Relaxed structures from a DFT study of the aqueous cleavage of the Si-O bond of SiF3-OSi(OH)3 (a cluster model of SiO2) by OH⁻ with N(CH3)4⁺; 3 further explicit waters, its parts already together

They can include metastable forms and fragments. Learned potentials proposed many of the starting structures.

The reactants' complex (4 C, 3 F, 22 H, 1 N, 8 O and 2 Si atoms, singlet), relaxed in B3LYP-D4 in a continuum of water:
40
pbc="F F F"
O -0.094 0.861 1.678
Si 1.432 0.522 1.445
O 2.478 1.232 2.502
O 1.829 -1.064 1.389
O 1.916 1.098 -0.07
Si 1.856 2.221 -1.165
F 0.381 2.681 -1.531
F 2.633 3.544 -0.749
F 2.517 1.734 -2.525
O -1.889 -0.923 2.282
C -0.948 -2.553 -0.908
N -0.929 -1.483 -1.958
C -1.739 -1.925 -3.139
C -1.514 -0.221 -1.397
C 0.486 -1.236 -2.388
O 0.058 -2.797 2.496
O -0.611 3.434 1.681
O 1.965 3.937 2.444
H -1.214 -0.201 2.061
H 2.383 2.215 2.562
H 1.206 -1.715 1.803
H -2.288 -0.654 3.122
H -0.345 -2.215 -0.059
H -0.525 -3.468 -1.337
H -1.986 -2.718 -0.597
H -1.299 -2.847 -3.538
H -2.768 -2.104 -2.808
H -1.713 -1.131 -3.895
H -1.482 0.551 -2.173
H -0.924 0.083 -0.525
H -2.549 -0.423 -1.099
H 1.068 -0.937 -1.51
H 0.888 -2.163 -2.812
H 0.487 -0.438 -3.14
H 0.255 -2.967 3.43
H -0.727 -2.188 2.501
H -0.484 2.433 1.697
H -1.25 3.628 2.383
H 1.016 3.872 2.164
H 2.425 4.323 1.683

The products' complex (4 C, 3 F, 22 H, 1 N, 8 O and 2 Si atoms, singlet), relaxed in B3LYP-D4 in a continuum of water:
40
pbc="F F F"
O -0.774 1.237 -3.288
Si 0.748 0.82 -2.868
O 1.606 0.602 -4.255
O 1.576 2.018 -2.132
O 0.762 -0.531 -1.954
Si -3.073 1.085 -0.095
F -3.253 2.05 1.218
F -1.392 1.061 0.179
F -4.76 1.129 -0.348
O -3.095 -0.576 0.11
C 0.159 -1.564 1.715
N 1.562 -1.075 1.922
C 1.908 -1.156 3.378
C 2.509 -1.93 1.135
C 1.672 0.347 1.459
O -1.44 -1.997 -1.572
O -2.78 1.804 -1.577
O 0.347 3.13 0.005
H -1.468 1.427 -2.608
H 1.385 -0.166 -4.802
H 1.158 2.457 -1.346
H -2.044 -1.511 -0.96
H -0.076 -1.506 0.648
H 0.099 -2.601 2.066
H -0.521 -0.924 2.288
H 1.821 -2.2 3.7
H 2.935 -0.798 3.513
H 1.207 -0.524 3.937
H 2.421 -2.964 1.489
H 2.239 -1.864 0.075
H 3.528 -1.558 1.294
H 0.971 0.957 2.039
H 1.42 0.385 0.394
H 2.702 0.686 1.623
H -3.978 -0.967 0.039
H -1.947 -2.102 -2.391
H -3.577 2 -2.093
H -0.074 -1.058 -1.833
H -0.139 3.929 -0.25
H -0.343 2.446 0.146

An intermediate (4 C, 3 F, 22 H, 1 N, 8 O and 2 Si atoms, singlet), relaxed in B3LYP-D4 in a continuum of water:
40
pbc="F F F"
O -1.895 -3.06 -0.634
Si -1.405 -1.504 -0.757
O -0.924 -1.12 -2.272
O -2.677 -0.537 -0.425
O -0.185 -1.225 0.276
Si 0.893 -1.699 1.415
F -0.222 -1.366 2.699
F 2.094 -2.033 0.235
F 1.873 -0.545 2.034
O 1.76 -1.517 -2.441
C -0.187 2.226 1.041
N 0.329 2.656 -0.3
C 1.431 1.735 -0.734
C -0.785 2.607 -1.302
C 0.856 4.056 -0.208
O 0.067 -4.889 -0.186
O -2.702 -0.258 2.28
O 1.002 -3.294 1.903
H 2.242 -0.706 -2.666
H 0.048 -1.231 -2.441
H -2.828 -0.4 0.545
H 1.952 -1.67 -1.491
H -0.99 2.909 1.34
H 0.639 2.267 1.76
H -0.565 1.203 0.956
H 1.031 0.718 -0.791
H 1.79 2.062 -1.716
H 2.238 1.786 0.006
H -0.392 2.925 -2.275
H -1.581 3.284 -0.969
H -1.159 1.579 -1.358
H 0.038 4.715 0.107
H 1.667 4.074 0.529
H 1.229 4.353 -1.195
H -1.197 -3.76 -0.546
H 0.734 -4.942 -0.888
H -3.349 -0.803 2.752
H -1.83 -0.657 2.49
H 0.515 -4.429 0.56
H 0.443 -3.511 2.665

An intermediate (4 C, 3 F, 22 H, 1 N, 8 O and 2 Si atoms, singlet), relaxed in B3LYP-D4 in a continuum of water:
40
pbc="F F F"
O -0.076 2.996 -0.801
Si -0.319 2.453 0.724
O 0.131 3.585 1.838
O -1.953 2.269 0.774
O 0.493 1.092 0.99
Si 1.677 0.393 2.011
F 3.035 -0.128 2.902
F 0.611 -0.56 2.9
F 1.519 1.681 3.15
O 3.012 1.625 1.13
C -3.112 -2.323 -1.263
N -1.891 -1.666 -0.695
C -0.739 -2.625 -0.738
C -1.556 -0.451 -1.505
C -2.152 -1.268 0.728
O 2.146 -0.486 -1.825
O 2.005 -0.814 0.802
O 2.433 2.127 -1.433
H 0.821 2.793 -1.159
H 0.709 3.189 2.521
H -2.356 2.106 1.639
H 3.924 1.305 1.214
H -3.941 -1.606 -1.226
H -2.902 -2.612 -2.3
H -3.345 -3.208 -0.659
H -1.006 -3.515 -0.156
H 0.138 -2.133 -0.305
H -0.552 -2.896 -1.784
H -0.66 0.012 -1.079
H -2.402 0.244 -1.459
H -1.371 -0.764 -2.539
H -2.388 -2.172 1.301
H -1.255 -0.781 1.125
H -3 -0.573 0.743
H 1.304 -0.758 -2.219
H 2.335 1.181 -1.741
H 2.688 -1.436 1.085
H 2.045 -0.643 -0.841
H 2.862 1.82 0.161
H 3.089 2.546 -2.01

An intermediate (4 C, 3 F, 22 H, 1 N, 8 O and 2 Si atoms, singlet), relaxed in B3LYP-D4 in a continuum of water:
40
pbc="F F F"
O 0.531 -3.161 -0.177
Si 1.532 -2.12 -0.933
O 2.925 -2.967 -1.031
O 0.942 -1.61 -2.358
O 1.734 -0.735 -0.033
Si 2.678 0.922 -0.677
F 3.569 2.222 -1.274
F 3.679 -0.206 -1.508
F 3.662 0.742 0.682
O 1.547 0.911 -2.026
C -2.129 1.465 -0.88
N -2.507 0.251 -0.086
C -1.518 0.055 1.023
C -3.878 0.434 0.493
C -2.5 -0.95 -0.983
O 1.146 1.674 2.889
O 1.587 1.859 0.29
O 1.46 -0.963 2.507
H -0.412 -2.943 -0.126
H 3.695 -2.429 -1.282
H 1.072 -0.615 -2.431
H 1.963 1.254 -2.831
H -1.126 1.308 -1.293
H -2.86 1.596 -1.686
H -2.136 2.334 -0.211
H -1.538 0.941 1.668
H -0.525 -0.07 0.584
H -1.802 -0.839 1.59
H -4.136 -0.465 1.065
H -3.864 1.314 1.147
H -4.587 0.58 -0.33
H -2.742 -1.836 -0.382
H -3.249 -0.803 -1.769
H -1.501 -1.049 -1.424
H 1.863 2.125 3.358
H 1.369 -0.015 2.799
H 0.784 2.09 -0.196
H 1.339 1.805 1.915
H 2.268 -1.29 2.931
H 1.661 -0.815 0.986
